Relaxed crystal structures

TiNi2Pd (P4/mmm), relaxed in r2SCAN:
{"group": "P4/mmm", "cell": {"a": 3.707, "c": 3.656}, "sites": [["Ti", "1a", 0, 0, 0], ["Pd", "1c", 0.5, 0.5, 0], ["Ni", "2e", 0, 0.5, 0.5]]}

Hf2Ni3Pd3 (P3m1), relaxed in r2SCAN:
{"group": "P3m1", "cell": {"a": 5.473, "c": 8.812}, "sites": [["Hf", "1a", 0, 0, 0], ["Pd", "3d", 0.499, 0.501, 0.0097], ["Hf", "1b", "1/3", "2/3", 0.2783], ["Pd", "3d", 0.8299, 0.1701, 0.2757], ["Hf", "1a", 0, 0, 0.5333], ["Ni", "3d", 0.4953, 0.5047, 0.5241], ["Hf", "1c", "2/3", "1/3", 0.7534], ["Ni", "3d", 0.1793, 0.8207, 0.7594]]}

Ta2Ni3Pd3 (P21/m), relaxed in r2SCAN:
{"group": "P2_1/m", "cell": {"a": 4.729, "b": 5.345, "c": 8.772, "beta": 98.57}, "sites": [["Ta", "2e", 0.8783, 0.25, 0.137], ["Pd", "2e", 0.8807, 0.75, 0.1331], ["Pd", "4f", 0.3769, 0.0021, 0.1347], ["Ta", "2e", 0.6284, 0.75, 0.3904], ["Ni", "2e", 0.647, 0.25, 0.3843], ["Ni", "4f", 0.1221, 0.0019, 0.3821]]}

Nb2Ni3Pd3 (P21/m), relaxed in r2SCAN:
{"group": "P2_1/m", "cell": {"a": 4.739, "b": 5.359, "c": 8.774, "beta": 98.57}, "sites": [["Nb", "2e", 0.8783, 0.25, 0.1373], ["Pd", "2e", 0.8807, 0.75, 0.133], ["Pd", "4f", 0.377, 0.0021, 0.135], ["Nb", "2e", 0.6293, 0.75, 0.3913], ["Ni", "2e", 0.6485, 0.25, 0.3843], ["Ni", "4f", 0.1219, 0.0021, 0.3821]]}

NbNi2Pd (P21/m), relaxed in r2SCAN:
{"group": "P2_1/m", "cell": {"a": 4.668, "b": 5.293, "c": 12.861, "beta": 91.73}, "sites": [["Nb", "2e", 0.1683, 0.25, 0.0955], ["Pd", "2e", 0.1634, 0.75, 0.0902], ["Pd", "4f", 0.6685, 0.002, 0.0917], ["Nb", "2e", 0.5009, 0.75, 0.2653], ["Ni", "2e", 0.4852, 0.25, 0.2614], ["Ni", "4f", 0.0053, 0.0018, 0.2614], ["Nb", "2e", 0.8331, 0.25, 0.4184], ["Ni", "2e", 0.8375, 0.75, 0.4201], ["Ni", "4f", 0.3335, 0.0013, 0.4214]]}

TaNi2Pd (P21/m), relaxed in r2SCAN:
{"group": "P2_1/m", "cell": {"a": 4.66, "b": 5.277, "c": 12.86, "beta": 91.72}, "sites": [["Ta", "2e", 0.1682, 0.25, 0.0953], ["Pd", "2e", 0.1632, 0.75, 0.0901], ["Pd", "4f", 0.6683, 0.0019, 0.0915], ["Ta", "2e", 0.5012, 0.75, 0.2648], ["Ni", "2e", 0.4862, 0.25, 0.2612], ["Ni", "4f", 0.005, 0.0016, 0.2612], ["Ta", "2e", 0.8327, 0.25, 0.4185], ["Ni", "2e", 0.8374, 0.75, 0.42], ["Ni", "4f", 0.3334, 0.0015, 0.4213]]}

NiPdSi (Pnma), relaxed in r2SCAN:
{"group": "Pnma", "cell": {"a": 6.1, "b": 3.543, "c": 6.909}, "sites": [["Pd", "4c", 0.0358, 0.25, 0.6639], ["Ni", "4c", 0.1346, 0.25, 0.0633], ["Si", "4c", 0.7667, 0.25, 0.1302]]}

TaNi2Pd (I4/mmm), relaxed in r2SCAN:
{"group": "I4/mmm", "cell": {"a": 3.761, "c": 7.425}, "sites": [["Ta", "2a", 0, 0, 0], ["Pd", "2b", 0, 0, 0.5], ["Ni", "4d", 0, 0.5, 0.25]]}

TaNi2Pd (P21/m), relaxed in r2SCAN:
{"group": "P2_1/m", "cell": {"a": 4.663, "b": 5.259, "c": 12.997, "beta": 97.51}, "sites": [["Ta", "2e", 0.1997, 0.25, 0.0981], ["Pd", "2e", 0.1878, 0.75, 0.0917], ["Pd", "4f", 0.6948, 0.0012, 0.09], ["Ta", "2e", 0.5716, 0.75, 0.2659], ["Ni", "2e", 0.578, 0.25, 0.2617], ["Ni", "4f", 0.0774, -0.0003, 0.2608], ["Ta", "2e", 0.32, 0.25, 0.4203], ["Ni", "2e", 0.2841, 0.75, 0.4204], ["Ni", "4f", 0.8138, 0.0052, 0.4202]]}

TaNi2Pd (P4mm), relaxed in r2SCAN:
{"group": "P4mm", "cell": {"a": 3.729, "c": 22.635}, "sites": [["Ta", "1a", 0, 0, 0], ["Pd", "1b", 0.5, 0.5, -0.0031], ["Pd", "2c", 0.5, 0, 0.0914], ["Ta", "1b", 0.5, 0.5, 0.1836], ["Pd", "1a", 0, 0, 0.1841], ["Pd", "2c", 0.5, 0, 0.2768], ["Ta", "1a", 0, 0, 0.3646], ["Ni", "1b", 0.5, 0.5, 0.3672], ["Ni", "2c", 0.5, 0, 0.4438], ["Ta", "1b", 0.5, 0.5, 0.5224], ["Ni", "1a", 0, 0, 0.5225], ["Ni", "2c", 0.5, 0, 0.6011], ["Ta", "1a", 0, 0, 0.6799], ["Ni", "1b", 0.5, 0.5, 0.6799], ["Ni", "2c", 0.5, 0, 0.7585], ["Ta", "1b", 0.5, 0.5, 0.8375], ["Ni", "1a", 0, 0, 0.8372], ["Ni", "2c", 0.5, 0, 0.9159]]}

TaNi2Pd (Pmmn), relaxed in r2SCAN:
{"group": "Pmmn", "origin": 2, "cell": {"a": 3.726, "b": 7.681, "c": 11.004}, "sites": [["Ta", "2a", 0.25, 0.25, 0.0994], ["Pd", "2b", 0.25, 0.75, 0.0915], ["Pd", "4e", 0.25, -0.0048, 0.9054], ["Ta", "2a", 0.25, 0.25, 0.732], ["Ni", "2b", 0.25, 0.75, 0.7364], ["Ni", "4e", 0.25, 0.0027, 0.2662], ["Ta", "2a", 0.25, 0.25, 0.4207], ["Ni", "2b", 0.25, 0.75, 0.4209], ["Ni", "4e", 0.25, -0.0002, 0.578]]}
